Relaxed structures from a DFT study of the etch step (*O)Si(OH)3 + H2O(g) → *OH + Si(OH)4(g) (H2O breaking the last Si-O back bond, with a neighbouring group of the surface as the proton's relay; once the site has reacted with 2 H2O) on amorphous SiO2 with 4.1 OH per nm²

They can include metastable forms, forms that only their symmetry keeps from distorting, and reference structures, such as a clean host or a free molecule. Many lattices were held, and may come from another functional. Learned potentials proposed many of the starting structures, and made any amorphous part.

A slab (18 H, 63 O and 29 Si atoms), relaxed in r2SCAN+rVV10 with the first 34 atoms held:
110
Lattice="12.0481 0 0 -0.1842 12.0409 0 0 0 25" pbc="T T F"
H 6.495 8.504 6
H 1.397 2.37 6.221
H 5.891 4.253 6.189
H 11.44 11.547 6.235
O 0.269 11.591 6.618
O 0.771 2.226 6.933
O 8.161 3.645 7.092
H 10.633 4.226 7.212
Si 6.606 3.958 7.436
Si 6.571 8.685 7.449
Si 0.771 0.764 7.654
O 7.192 10.182 7.744
H 2.94 4.14 7.884
Si 9.444 3.98 8.027
O 5.941 2.668 8.148
O 7.549 7.546 8.092
O 5.076 8.57 8.086
O 2.237 0.405 8.21
O 6.488 5.182 8.481
O 9.145 0.083 8.704
O 11.695 0.874 8.784
O 9.067 5.368 8.81
O 3.884 10.753 8.875
O 9.703 2.679 8.951
Si 7.654 6.183 8.968
Si 7.948 10.878 9.001
Si 3.326 0.06 9.347
Si 10.2 1.178 9.301
Si 4.285 9.267 9.312
O 8.806 9.659 9.647
O 2.968 8.441 9.835
O 6.863 11.426 10.101
O 5.329 9.28 10.562
O 2.308 11.819 10.685
Si 2.945 4.265 9.354
O 2.971 5.864 9.492
Si 5.348 2.516 9.648
O 4.486 1.146 9.65
O 4.31 3.695 10.01
O 1.706 3.586 10.198
O 7.344 6.479 10.524
O 6.622 2.705 10.633
Si 2.866 7.02 10.587
O 10.27 1.032 10.904
Si 9.294 9.536 11.188
O 1.452 6.777 11.346
O 10.86 9.851 11.358
O 4.163 7.038 11.571
Si 1.261 3.245 11.732
Si 7.169 11.538 11.716
O 11.705 3.068 11.826
O 8.996 8.067 11.762
O 9.061 3.13 11.919
Si 7.686 7.14 11.949
Si 4.989 8.408 11.916
Si 7.532 2.565 11.963
O 8.458 10.625 12.035
Si 2.035 0.265 12.143
Si 10.375 2.163 12.065
O 7.715 0.986 12.174
O 1.991 1.888 12.258
O 0.366 11.746 12.32
O 6.427 8.007 12.515
O 1.707 4.52 12.686
Si 11.654 10.367 12.663
Si 1.216 6.086 12.795
O 6.042 11.078 12.792
O 4.77 1.801 12.928
O 4.003 9.252 12.879
O 8.03 6.04 13.065
O 0.642 9.189 13.052
O 6.837 3.293 13.233
H 4.202 1.14 13.344
O 2.821 11.644 13.285
O 11.744 6.151 13.357
O 10.403 1.421 13.493
H 3.582 4.454 13.46
O 4.536 4.455 13.603
Si 5.313 3.058 13.8
O 2.067 7.037 13.822
O 10.668 10.784 13.874
Si 3.454 10.296 13.98
Si 1.321 8.417 14.313
Si 6.176 11.08 14.435
Si 10.658 0.223 14.564
H 8.08 4.022 14.626
Si 8.323 6.198 14.653
Si 11.297 6.597 14.886
O 9.732 6.971 14.869
O 2.378 9.491 14.908
O 7.199 9.914 14.937
O 4.664 10.769 14.933
O 6.89 0.433 15.063
H 8.069 10.242 15.219
O 12.029 0.648 15.331
H 6.292 1.194 15.286
O 8.43 4.679 15.254
O 0.136 7.912 15.301
H 7.076 7.942 15.311
H 8.543 0.42 15.436
O 5.393 2.583 15.354
O 7.156 6.983 15.451
O 9.433 0.041 15.596
H 5.567 3.302 16.032
H 11.012 4.695 16.012
O 11.631 5.429 15.951
H 0.189 0.191 16.149
H 7.041 4.569 16.684
H 5.781 5.402 16.654
O 6.104 4.537 16.94

A slab (18 H, 63 O and 29 Si atoms), relaxed in r2SCAN+rVV10 with the first 34 atoms held:
110
Lattice="12.0481 0 0 -0.1842 12.0409 0 0 0 25" pbc="T T F"
H 6.495 8.504 6
H 1.397 2.37 6.221
H 5.891 4.253 6.189
H 11.44 11.547 6.235
O 0.269 11.591 6.618
O 0.771 2.226 6.933
O 8.161 3.645 7.092
H 10.633 4.226 7.212
Si 6.606 3.958 7.436
Si 6.571 8.685 7.449
Si 0.771 0.764 7.654
O 7.192 10.182 7.744
H 2.94 4.14 7.884
Si 9.444 3.98 8.027
O 5.941 2.668 8.148
O 7.549 7.546 8.092
O 5.076 8.57 8.086
O 2.237 0.405 8.21
O 6.488 5.182 8.481
O 9.145 0.083 8.704
O 11.695 0.874 8.784
O 9.067 5.368 8.81
O 3.884 10.753 8.875
O 9.703 2.679 8.951
Si 7.654 6.183 8.968
Si 7.948 10.878 9.001
Si 3.326 0.06 9.347
Si 10.2 1.178 9.301
Si 4.285 9.267 9.312
O 8.806 9.659 9.647
O 2.968 8.441 9.835
O 6.863 11.426 10.101
O 5.329 9.28 10.562
O 2.308 11.819 10.685
Si 2.929 4.265 9.35
O 2.947 5.863 9.492
Si 5.333 2.525 9.64
O 4.484 1.148 9.659
O 4.3 3.705 10.006
O 1.692 3.566 10.174
O 7.373 6.446 10.544
O 6.637 2.721 10.583
Si 2.858 7.021 10.587
O 10.247 1.011 10.902
Si 9.297 9.549 11.195
O 1.45 6.795 11.354
O 10.863 9.861 11.37
O 4.17 7.029 11.554
Si 1.252 3.235 11.714
Si 7.162 11.547 11.714
O 11.7 3.028 11.81
O 8.982 8.082 11.78
Si 7.511 2.566 11.914
O 9.049 3.113 11.88
Si 4.983 8.401 11.91
Si 7.69 7.133 11.968
O 8.469 10.66 12.027
Si 10.363 2.144 12.058
Si 2.068 0.274 12.155
O 7.654 1.008 12.208
O 2.029 1.901 12.245
O 0.395 11.757 12.347
O 6.42 7.991 12.512
O 1.671 4.524 12.642
Si 11.675 10.374 12.671
Si 1.232 6.099 12.807
O 6.037 11.066 12.775
O 4.004 9.248 12.869
O 5.042 2.189 12.95
O 0.662 9.195 13.047
O 6.905 3.541 13.14
O 8.016 6.042 13.136
H 3.516 4.278 13.165
H 4.479 1.471 13.259
H 7.403 4.392 13.256
O 2.881 11.664 13.27
O 11.771 6.181 13.39
O 10.366 1.408 13.485
O 4.226 4.523 13.767
O 2.102 7.054 13.813
O 10.681 10.785 13.878
Si 3.486 10.312 13.971
Si 5.323 3.38 14.142
Si 1.364 8.435 14.309
Si 6.2 11.08 14.419
Si 10.646 0.22 14.561
Si 8.382 6.404 14.726
O 9.77 7.234 14.729
Si 11.288 6.698 14.885
O 2.405 9.522 14.9
O 7.275 9.956 14.901
O 4.708 10.729 14.935
O 6.872 0.454 15.024
H 6.154 1.129 15.212
H 7.121 8.189 15.235
H 8.127 10.323 15.198
O 12 0.676 15.334
O 6.127 4.412 15.269
H 5.735 5.293 15.311
O 0.201 7.947 15.323
H 8.542 0.453 15.434
O 5.046 2.235 15.365
O 7.174 7.226 15.397
O 8.646 4.995 15.48
O 9.404 0.009 15.572
H 7.778 4.543 15.626
O 11.411 5.527 15.982
H 10.61 4.994 16.096
H 0.149 0.267 16.179
H 5.126 2.642 16.235

A slab (18 H, 63 O and 29 Si atoms), relaxed in r2SCAN+rVV10 with the first 34 atoms held:
110
Lattice="12.0481 0 0 -0.1842 12.0409 0 0 0 25" pbc="T T F"
H 6.495 8.504 6
H 1.397 2.37 6.221
H 5.891 4.253 6.189
H 11.44 11.547 6.235
O 0.269 11.591 6.618
O 0.771 2.226 6.933
O 8.161 3.645 7.092
H 10.633 4.226 7.212
Si 6.606 3.958 7.436
Si 6.571 8.685 7.449
Si 0.771 0.764 7.654
O 7.192 10.182 7.744
H 2.94 4.14 7.884
Si 9.444 3.98 8.027
O 5.941 2.668 8.148
O 7.549 7.546 8.092
O 5.076 8.57 8.086
O 2.237 0.405 8.21
O 6.488 5.182 8.481
O 9.145 0.083 8.704
O 11.695 0.874 8.784
O 9.067 5.368 8.81
O 3.884 10.753 8.875
O 9.703 2.679 8.951
Si 7.654 6.183 8.968
Si 7.948 10.878 9.001
Si 3.326 0.06 9.347
Si 10.2 1.178 9.301
Si 4.285 9.267 9.312
O 8.806 9.659 9.647
O 2.968 8.441 9.835
O 6.863 11.426 10.101
O 5.329 9.28 10.562
O 2.308 11.819 10.685
Si 2.931 4.265 9.349
O 2.949 5.863 9.491
Si 5.332 2.525 9.639
O 4.484 1.148 9.658
O 4.301 3.705 10.006
O 1.693 3.565 10.172
O 7.37 6.445 10.544
O 6.636 2.721 10.584
Si 2.858 7.022 10.586
O 10.247 1.013 10.903
Si 9.298 9.548 11.195
O 1.448 6.794 11.35
O 10.864 9.853 11.372
O 4.167 7.03 11.556
Si 1.252 3.234 11.71
Si 7.164 11.547 11.713
O 11.699 3.032 11.806
O 8.977 8.082 11.78
Si 7.511 2.566 11.913
O 9.047 3.116 11.878
Si 4.981 8.404 11.911
Si 7.686 7.133 11.967
O 8.473 10.662 12.024
Si 10.362 2.148 12.059
Si 2.067 0.271 12.156
O 7.65 1.008 12.208
O 2.024 1.9 12.248
O 0.394 11.752 12.34
O 6.416 7.988 12.514
O 1.672 4.524 12.64
Si 11.671 10.374 12.674
Si 1.232 6.1 12.803
O 6.042 11.059 12.775
O 4.003 9.254 12.867
O 5.033 2.187 12.959
O 6.902 3.54 13.14
O 8.014 6.041 13.135
O 0.652 9.195 13.064
H 3.502 4.267 13.19
H 4.477 1.466 13.273
H 7.396 4.392 13.255
O 2.879 11.664 13.273
O 11.772 6.175 13.387
O 10.366 1.422 13.491
O 4.214 4.512 13.789
O 2.101 7.054 13.81
O 10.669 10.799 13.87
Si 3.486 10.313 13.976
Si 5.326 3.377 14.149
Si 1.365 8.433 14.318
Si 6.207 11.074 14.418
Si 10.668 0.226 14.568
Si 8.383 6.405 14.724
O 9.773 7.231 14.728
Si 11.289 6.69 14.882
O 2.414 9.512 14.903
O 7.279 9.944 14.897
O 4.714 10.731 14.934
O 6.893 0.443 15.02
H 6.182 1.125 15.211
H 7.121 8.189 15.234
H 8.126 10.295 15.219
O 0.032 0.511 15.316
O 6.131 4.419 15.266
H 5.732 5.297 15.314
O 0.207 7.929 15.331
H 8.562 0.477 15.419
O 5.08 2.23 15.376
O 7.178 7.227 15.399
O 8.646 4.995 15.48
O 9.447 0.103 15.612
H 7.775 4.547 15.623
H 0.078 1.226 15.955
O 11.396 5.501 15.966
H 10.566 5.016 16.092
H 5.173 2.637 16.244

A slab (18 H, 63 O and 29 Si atoms), relaxed in r2SCAN+rVV10 with the first 34 atoms held:
110
Lattice="12.0481 0 0 -0.1842 12.0409 0 0 0 25" pbc="T T F"
H 6.495 8.504 6
H 1.397 2.37 6.221
H 5.891 4.253 6.189
H 11.44 11.547 6.235
O 0.269 11.591 6.618
O 0.771 2.226 6.933
O 8.161 3.645 7.092
H 10.633 4.226 7.212
Si 6.606 3.958 7.436
Si 6.571 8.685 7.449
Si 0.771 0.764 7.654
O 7.192 10.182 7.744
H 2.94 4.14 7.884
Si 9.444 3.98 8.027
O 5.941 2.668 8.148
O 7.549 7.546 8.092
O 5.076 8.57 8.086
O 2.237 0.405 8.21
O 6.488 5.182 8.481
O 9.145 0.083 8.704
O 11.695 0.874 8.784
O 9.067 5.368 8.81
O 3.884 10.753 8.875
O 9.703 2.679 8.951
Si 7.654 6.183 8.968
Si 7.948 10.878 9.001
Si 3.326 0.06 9.347
Si 10.2 1.178 9.301
Si 4.285 9.267 9.312
O 8.806 9.659 9.647
O 2.968 8.441 9.835
O 6.863 11.426 10.101
O 5.329 9.28 10.562
O 2.308 11.819 10.685
Si 2.942 4.27 9.353
O 2.96 5.867 9.5
Si 5.343 2.523 9.643
O 4.48 1.153 9.663
O 4.311 3.706 10.005
O 1.717 3.572 10.196
O 7.346 6.478 10.523
Si 2.867 7.024 10.596
O 6.591 2.704 10.655
O 10.269 1.005 10.9
Si 9.287 9.541 11.193
O 1.457 6.787 11.363
O 10.846 9.886 11.364
O 4.171 7.039 11.572
Si 1.277 3.239 11.732
Si 7.156 11.545 11.717
O 11.73 3.012 11.807
O 9.013 8.062 11.76
O 9.078 3.124 11.858
Si 7.704 7.134 11.948
Si 4.997 8.41 11.921
Si 10.376 2.149 12.047
Si 7.543 2.569 11.958
O 8.415 10.596 12.048
Si 2.057 0.258 12.155
O 7.736 0.99 12.162
O 2.064 1.9 12.277
O 0.361 11.793 12.314
O 6.439 7.997 12.514
O 1.671 4.514 12.689
Si 11.652 10.409 12.661
Si 1.2 6.079 12.8
O 5.99 11.151 12.776
O 4.028 9.234 12.911
O 8.044 6.013 13.045
O 0.637 9.226 13.05
O 6.899 3.247 13.268
H 6.197 3.93 13.264
O 11.714 6.158 13.34
O 2.796 11.593 13.276
O 10.379 1.446 13.494
H 3.268 2.448 13.753
O 2.025 7.028 13.853
O 10.655 10.822 13.865
Si 3.446 10.288 13.997
O 4.093 2.487 14.248
O 5.041 4.937 14.199
Si 1.288 8.432 14.315
Si 6.121 11.188 14.425
Si 10.638 0.244 14.566
H 7.913 3.966 14.597
H 5.368 5.759 14.595
Si 8.268 6.122 14.656
Si 11.277 6.583 14.876
O 9.692 6.85 14.944
O 2.378 9.462 14.919
O 7.191 10.072 14.936
O 4.645 10.786 14.949
O 6.801 0.58 15.002
H 6.224 1.351 15.136
Si 4.475 3.745 15.192
H 7.052 7.935 15.236
H 8.05 10.422 15.221
O 8.255 4.612 15.251
O 7.066 6.969 15.346
O 0.069 7.934 15.269
O 12.028 0.511 15.362
H 8.524 0.559 15.384
O 9.382 0.129 15.575
H 2.633 4.901 15.798
O 11.725 5.415 15.911
H -0.009 1.148 16.079
O 5.668 3.108 16.106
O 3.285 4.288 16.148
H 11.047 4.789 16.178
H 6.41 3.676 16.344

A slab (18 H, 63 O and 29 Si atoms), relaxed in r2SCAN+rVV10 with the first 34 atoms held:
110
Lattice="12.0481 0 0 -0.1842 12.0409 0 0 0 25" pbc="T T F"
H 6.495 8.504 6
H 1.397 2.37 6.221
H 5.891 4.253 6.189
H 11.44 11.547 6.235
O 0.269 11.591 6.618
O 0.771 2.226 6.933
O 8.161 3.645 7.092
H 10.633 4.226 7.212
Si 6.606 3.958 7.436
Si 6.571 8.685 7.449
Si 0.771 0.764 7.654
O 7.192 10.182 7.744
H 2.94 4.14 7.884
Si 9.444 3.98 8.027
O 5.941 2.668 8.148
O 7.549 7.546 8.092
O 5.076 8.57 8.086
O 2.237 0.405 8.21
O 6.488 5.182 8.481
O 9.145 0.083 8.704
O 11.695 0.874 8.784
O 9.067 5.368 8.81
O 3.884 10.753 8.875
O 9.703 2.679 8.951
Si 7.654 6.183 8.968
Si 7.948 10.878 9.001
Si 3.326 0.06 9.347
Si 10.2 1.178 9.301
Si 4.285 9.267 9.312
O 8.806 9.659 9.647
O 2.968 8.441 9.835
O 6.863 11.426 10.101
O 5.329 9.28 10.562
O 2.308 11.819 10.685
Si 2.953 4.264 9.351
O 2.963 5.862 9.506
O 4.479 1.157 9.658
Si 5.355 2.522 9.652
O 4.33 3.718 10.001
O 1.728 3.551 10.183
O 7.339 6.474 10.526
O 6.646 2.716 10.611
Si 2.856 7.023 10.594
O 10.262 1.009 10.902
Si 9.289 9.545 11.192
O 1.45 6.788 11.36
O 10.852 9.857 11.375
O 4.168 7.03 11.582
Si 1.266 3.241 11.718
Si 7.16 11.551 11.716
O 11.72 3.026 11.794
O 8.994 8.07 11.755
Si 7.554 2.581 11.944
O 9.086 3.132 11.877
Si 7.688 7.145 11.946
Si 4.988 8.423 11.922
O 8.437 10.622 12.038
Si 10.379 2.149 12.051
Si 2.037 0.238 12.154
O 7.71 1.001 12.17
O 2.018 1.881 12.268
O 0.35 11.759 12.313
O 6.423 8.006 12.513
O 1.689 4.514 12.654
Si 11.644 10.379 12.682
H 3.652 2.267 12.792
O 4.617 2.351 12.77
Si 1.222 6.075 12.807
O 6.012 11.12 12.779
O 4.005 9.249 12.889
H 4.69 5.438 13.007
O 8.014 6.053 13.074
O 0.624 9.203 13.091
O 6.9 3.342 13.209
O 2.787 11.602 13.285
O 11.75 6.142 13.372
O 10.39 1.441 13.495
Si 5.356 3.392 13.764
O 4.797 4.909 13.808
O 2.071 7.038 13.821
O 10.642 10.81 13.875
Si 3.445 10.294 13.997
Si 1.323 8.41 14.335
Si 6.136 11.165 14.426
Si 10.637 0.236 14.571
H 8.109 4.089 14.711
Si 8.31 6.274 14.657
O 9.723 7.052 14.823
Si 11.271 6.608 14.884
O 2.394 9.463 14.928
O 7.204 10.047 14.944
O 4.654 10.778 14.942
O 6.802 0.557 15.006
H 6.195 1.313 15.193
H 8.06 10.401 15.236
O 5.347 2.817 15.281
O 8.426 4.78 15.316
O 0.149 7.883 15.324
H 7.103 8.059 15.3
H 8.512 0.543 15.374
O 12.028 0.491 15.367
O 7.154 7.095 15.43
O 9.378 0.133 15.576
O 11.48 5.402 15.943
H 0.018 1.177 16.036
H 5.5 3.503 15.995
H 10.703 4.85 16.089
H 5.707 5.602 16.479
O 5.938 4.778 16.932
H 6.903 4.769 16.865

A slab (18 H, 63 O and 29 Si atoms), relaxed in r2SCAN+rVV10 with the first 34 atoms held:
110
Lattice="12.0481 0 0 -0.1842 12.0409 0 0 0 25" pbc="T T F"
H 6.495 8.504 6
H 1.397 2.37 6.221
H 5.891 4.253 6.189
H 11.44 11.547 6.235
O 0.269 11.591 6.618
O 0.771 2.226 6.933
O 8.161 3.645 7.092
H 10.633 4.226 7.212
Si 6.606 3.958 7.436
Si 6.571 8.685 7.449
Si 0.771 0.764 7.654
O 7.192 10.182 7.744
H 2.94 4.14 7.884
Si 9.444 3.98 8.027
O 5.941 2.668 8.148
O 7.549 7.546 8.092
O 5.076 8.57 8.086
O 2.237 0.405 8.21
O 6.488 5.182 8.481
O 9.145 0.083 8.704
O 11.695 0.874 8.784
O 9.067 5.368 8.81
O 3.884 10.753 8.875
O 9.703 2.679 8.951
Si 7.654 6.183 8.968
Si 7.948 10.878 9.001
Si 3.326 0.06 9.347
Si 10.2 1.178 9.301
Si 4.285 9.267 9.312
O 8.806 9.659 9.647
O 2.968 8.441 9.835
O 6.863 11.426 10.101
O 5.329 9.28 10.562
O 2.308 11.819 10.685
Si 2.952 4.263 9.349
O 2.964 5.861 9.502
O 4.478 1.157 9.658
Si 5.354 2.522 9.651
O 4.329 3.719 10
O 1.725 3.55 10.179
O 7.352 6.473 10.531
O 6.647 2.717 10.606
Si 2.858 7.022 10.591
O 10.259 1.012 10.901
Si 9.287 9.551 11.193
O 1.451 6.787 11.354
O 10.849 9.871 11.37
O 4.169 7.027 11.579
Si 1.263 3.241 11.714
Si 7.155 11.551 11.717
O 11.717 3.029 11.791
O 8.999 8.078 11.762
Si 7.548 2.581 11.942
O 9.078 3.135 11.877
Si 4.989 8.421 11.922
Si 10.374 2.154 12.05
Si 7.698 7.146 11.954
O 8.435 10.627 12.039
Si 2.035 0.239 12.152
O 7.702 1.001 12.171
O 2.017 1.883 12.266
O 0.345 11.772 12.307
O 6.424 7.999 12.514
O 1.692 4.512 12.65
O 4.61 2.35 12.737
Si 11.645 10.39 12.675
H 3.644 2.264 12.753
Si 1.22 6.071 12.797
O 6.006 11.116 12.777
O 4 9.243 12.886
H 4.682 5.439 12.994
O 8.042 6.063 13.085
O 0.632 9.213 13.064
O 6.883 3.342 13.203
O 11.74 6.126 13.347
O 2.782 11.6 13.283
O 10.385 1.443 13.49
Si 5.332 3.388 13.746
O 4.774 4.903 13.792
O 2.049 7.038 13.823
O 10.655 10.811 13.882
Si 3.438 10.289 13.994
Si 1.305 8.418 14.319
Si 6.128 11.166 14.426
Si 10.628 0.24 14.566
H 7.996 4.057 14.639
Si 8.291 6.226 14.685
Si 11.304 6.565 14.87
O 9.739 6.919 14.931
O 2.381 9.463 14.921
O 7.205 10.058 14.946
O 4.646 10.769 14.941
O 6.778 0.563 15.002
H 6.159 1.315 15.179
H 8.054 10.432 15.238
O 5.301 2.798 15.257
O 8.267 4.717 15.302
O 0.104 7.911 15.287
H 7.133 8.059 15.306
O 12.006 0.512 15.38
H 8.497 0.555 15.36
O 7.164 7.097 15.446
O 9.351 0.116 15.547
O 11.687 5.304 15.813
H 0.029 1.313 15.904
H 5.484 3.453 15.995
H 6.958 4.629 16.666
H 11.378 5.301 16.721
H 5.704 5.471 16.738
O 6.043 4.606 17

A slab (18 H, 63 O and 29 Si atoms), relaxed in r2SCAN+rVV10 with the first 34 atoms held:
110
Lattice="12.0481 0 0 -0.1842 12.0409 0 0 0 25" pbc="T T F"
H 6.495 8.504 6
H 1.397 2.37 6.221
H 5.891 4.253 6.189
H 11.44 11.547 6.235
O 0.269 11.591 6.618
O 0.771 2.226 6.933
O 8.161 3.645 7.092
H 10.633 4.226 7.212
Si 6.606 3.958 7.436
Si 6.571 8.685 7.449
Si 0.771 0.764 7.654
O 7.192 10.182 7.744
H 2.94 4.14 7.884
Si 9.444 3.98 8.027
O 5.941 2.668 8.148
O 7.549 7.546 8.092
O 5.076 8.57 8.086
O 2.237 0.405 8.21
O 6.488 5.182 8.481
O 9.145 0.083 8.704
O 11.695 0.874 8.784
O 9.067 5.368 8.81
O 3.884 10.753 8.875
O 9.703 2.679 8.951
Si 7.654 6.183 8.968
Si 7.948 10.878 9.001
Si 3.326 0.06 9.347
Si 10.2 1.178 9.301
Si 4.285 9.267 9.312
O 8.806 9.659 9.647
O 2.968 8.441 9.835
O 6.863 11.426 10.101
O 5.329 9.28 10.562
O 2.308 11.819 10.685
Si 2.954 4.264 9.351
O 2.965 5.862 9.506
O 4.479 1.156 9.658
Si 5.356 2.521 9.652
O 4.33 3.717 10.002
O 1.727 3.554 10.184
O 7.34 6.476 10.526
O 6.646 2.711 10.611
Si 2.856 7.023 10.594
O 10.263 1.008 10.901
Si 9.287 9.545 11.193
O 1.451 6.788 11.361
O 10.85 9.863 11.37
O 4.168 7.031 11.582
Si 1.266 3.244 11.719
Si 7.158 11.551 11.717
O 11.721 3.026 11.793
O 8.996 8.071 11.758
Si 7.555 2.58 11.944
O 9.087 3.129 11.878
Si 7.692 7.142 11.949
Si 4.991 8.422 11.923
Si 10.381 2.148 12.05
O 8.434 10.621 12.041
Si 2.036 0.244 12.151
O 7.715 0.999 12.171
O 2.02 1.885 12.266
O 0.348 11.767 12.31
O 6.425 8.003 12.515
O 1.688 4.516 12.656
Si 11.651 10.38 12.671
H 3.649 2.269 12.815
O 4.614 2.349 12.788
Si 1.222 6.076 12.809
O 6.007 11.128 12.78
O 4.006 9.249 12.89
H 4.691 5.442 12.968
O 8.024 6.046 13.068
O 0.644 9.208 13.063
O 6.899 3.341 13.206
O 2.784 11.606 13.282
O 11.748 6.15 13.37
O 10.398 1.431 13.489
Si 5.356 3.408 13.762
O 4.802 4.926 13.777
O 2.07 7.04 13.824
O 10.664 10.794 13.883
Si 3.445 10.298 13.991
Si 1.324 8.417 14.319
Si 6.13 11.171 14.429
Si 10.623 0.23 14.561
H 8.1 4.048 14.705
Si 8.325 6.228 14.656
O 9.725 7.027 14.839
Si 11.282 6.616 14.887
O 2.385 9.478 14.923
O 7.191 10.05 14.948
O 4.646 10.785 14.943
O 6.789 0.565 15.014
H 6.184 1.322 15.201
H 8.056 10.41 15.209
O 5.354 2.864 15.289
O 8.46 4.734 15.29
O 0.137 7.918 15.305
H 7.088 7.999 15.298
H 8.502 0.519 15.393
O 11.96 0.661 15.377
O 7.155 7.038 15.433
O 9.343 0.037 15.528
H 5.487 3.567 15.988
H 10.901 4.752 16.033
O 11.563 5.449 15.967
H 0.134 0.174 16.174
H 5.857 5.679 16.381
O 5.846 4.874 16.925
H 6.773 4.776 17.173

A slab (14 H, 59 O and 28 Si atoms), relaxed in r2SCAN+rVV10 with the first 34 atoms held:
101
Lattice="12.0481 0 0 -0.1842 12.0409 0 0 0 25" pbc="T T F"
H 6.495 8.504 6
H 1.397 2.37 6.221
H 5.891 4.253 6.189
H 11.44 11.547 6.235
O 0.269 11.591 6.618
O 0.771 2.226 6.933
O 8.161 3.645 7.092
H 10.633 4.226 7.212
Si 6.606 3.958 7.436
Si 6.571 8.685 7.449
Si 0.771 0.764 7.654
O 7.192 10.182 7.744
H 2.94 4.14 7.884
Si 9.444 3.98 8.027
O 5.941 2.668 8.148
O 7.549 7.546 8.092
O 5.076 8.57 8.086
O 2.237 0.405 8.21
O 6.488 5.182 8.481
O 9.145 0.083 8.704
O 11.695 0.874 8.784
O 9.067 5.368 8.81
O 3.884 10.753 8.875
O 9.703 2.679 8.951
Si 7.654 6.183 8.968
Si 7.948 10.878 9.001
Si 3.326 0.06 9.347
Si 10.2 1.178 9.301
Si 4.285 9.267 9.312
O 8.806 9.659 9.647
O 2.968 8.441 9.835
O 6.863 11.426 10.101
O 5.329 9.28 10.562
O 2.308 11.819 10.685
Si 2.941 4.271 9.351
O 2.976 5.869 9.495
Si 5.343 2.521 9.647
O 4.485 1.147 9.66
O 4.308 3.701 10.001
O 1.705 3.585 10.183
O 7.351 6.465 10.529
Si 2.869 7.023 10.592
O 6.58 2.68 10.682
O 10.26 1.04 10.905
Si 9.283 9.528 11.194
O 1.453 6.793 11.347
O 10.833 9.901 11.377
O 4.17 7.041 11.575
Si 1.281 3.25 11.728
Si 7.154 11.526 11.709
O 11.72 3.053 11.81
O 9.019 8.044 11.754
O 9.042 3.147 11.909
Si 7.694 7.136 11.95
Si 4.991 8.414 11.922
Si 10.37 2.188 12.049
Si 7.524 2.545 11.99
Si 2.053 0.28 12.149
O 8.394 10.562 12.06
O 7.757 0.963 12.153
O 2.05 1.906 12.241
O 0.359 11.8 12.32
O 6.443 8.024 12.501
O 1.688 4.528 12.668
Si 11.65 10.42 12.669
Si 1.216 6.083 12.789
O 5.967 11.158 12.754
O 4.018 9.245 12.903
O 8.008 6.048 13.093
O 0.625 9.232 13.056
O 6.75 3.074 13.314
O 11.73 6.143 13.335
O 2.794 11.614 13.275
O 10.387 1.477 13.495
O 2.037 7.054 13.822
H 7.184 3.717 13.905
O 10.666 10.837 13.889
Si 3.436 10.299 13.986
Si 1.292 8.433 14.309
H 6.53 1.462 14.372
Si 6.097 11.227 14.398
Si 10.606 0.272 14.556
Si 8.228 6.283 14.69
O 6.723 0.67 14.908
Si 11.317 6.562 14.876
O 9.734 6.826 14.931
O 2.363 9.487 14.915
O 4.635 10.802 14.939
O 7.177 10.165 14.989
H 8.049 10.554 15.191
H 8.477 0.582 15.337
O 8.008 4.764 15.272
O 0.083 7.93 15.275
H 7.178 8.224 15.253
O 11.908 0.723 15.417
O 7.169 7.261 15.395
O 9.299 0.078 15.495
H 11.493 4.522 15.809
O 11.786 5.428 15.933
H 0.132 0.164 16.149
H 7.699 4.687 16.179

A slab (14 H, 59 O and 28 Si atoms), relaxed in r2SCAN+rVV10 with the first 34 atoms held:
101
Lattice="12.0481 0 0 -0.1842 12.0409 0 0 0 25" pbc="T T F"
H 6.495 8.504 6
H 1.397 2.37 6.221
H 5.891 4.253 6.189
H 11.44 11.547 6.235
O 0.269 11.591 6.618
O 0.771 2.226 6.933
O 8.161 3.645 7.092
H 10.633 4.226 7.212
Si 6.606 3.958 7.436
Si 6.571 8.685 7.449
Si 0.771 0.764 7.654
O 7.192 10.182 7.744
H 2.94 4.14 7.884
Si 9.444 3.98 8.027
O 5.941 2.668 8.148
O 7.549 7.546 8.092
O 5.076 8.57 8.086
O 2.237 0.405 8.21
O 6.488 5.182 8.481
O 9.145 0.083 8.704
O 11.695 0.874 8.784
O 9.067 5.368 8.81
O 3.884 10.753 8.875
O 9.703 2.679 8.951
Si 7.654 6.183 8.968
Si 7.948 10.878 9.001
Si 3.326 0.06 9.347
Si 10.2 1.178 9.301
Si 4.285 9.267 9.312
O 8.806 9.659 9.647
O 2.968 8.441 9.835
O 6.863 11.426 10.101
O 5.329 9.28 10.562
O 2.308 11.819 10.685
Si 2.941 4.269 9.353
O 2.97 5.867 9.497
Si 5.345 2.521 9.649
O 4.485 1.148 9.66
O 4.311 3.703 10.001
O 1.708 3.583 10.189
O 7.346 6.467 10.528
Si 2.868 7.023 10.593
O 6.581 2.68 10.686
O 10.259 1.037 10.904
Si 9.286 9.524 11.192
O 1.454 6.795 11.354
O 10.839 9.89 11.368
O 4.171 7.04 11.575
Si 1.278 3.246 11.732
O 9.02 8.04 11.75
Si 7.157 11.521 11.709
O 11.719 3.047 11.811
O 9.044 3.139 11.918
Si 7.692 7.136 11.948
Si 4.992 8.415 11.921
Si 7.525 2.54 11.996
Si 10.371 2.179 12.055
O 8.399 10.559 12.058
Si 2.054 0.276 12.15
O 7.756 0.958 12.154
O 2.049 1.902 12.247
O 0.363 11.788 12.32
O 6.444 8.027 12.5
O 1.685 4.526 12.673
Si 11.655 10.406 12.661
Si 1.217 6.082 12.792
O 5.972 11.15 12.756
O 4.015 9.243 12.901
O 0.633 9.217 13.043
O 8.001 6.046 13.089
O 6.753 3.066 13.322
O 2.8 11.614 13.275
O 11.739 6.144 13.357
O 10.395 1.449 13.49
O 2.044 7.042 13.834
H 7.199 3.691 13.924
O 10.668 10.812 13.88
Si 3.442 10.299 13.985
Si 1.3 8.431 14.304
H 6.539 1.455 14.377
Si 6.105 11.219 14.401
Si 10.617 0.248 14.553
Si 8.231 6.281 14.684
O 6.729 0.662 14.913
Si 11.292 6.577 14.883
O 9.72 6.875 14.923
O 2.367 9.485 14.912
O 4.641 10.796 14.94
O 7.183 10.156 14.99
O 8.044 4.754 15.237
H 8.055 10.546 15.193
O 0.097 7.93 15.278
H 7.176 8.211 15.251
H 8.5 0.57 15.353
O 11.928 0.679 15.41
O 7.159 7.248 15.389
O 9.311 0.046 15.495
O 11.55 5.388 15.953
H 0.398 5.106 16.149
H 0.093 0.163 16.191
H 8.098 4.594 16.182
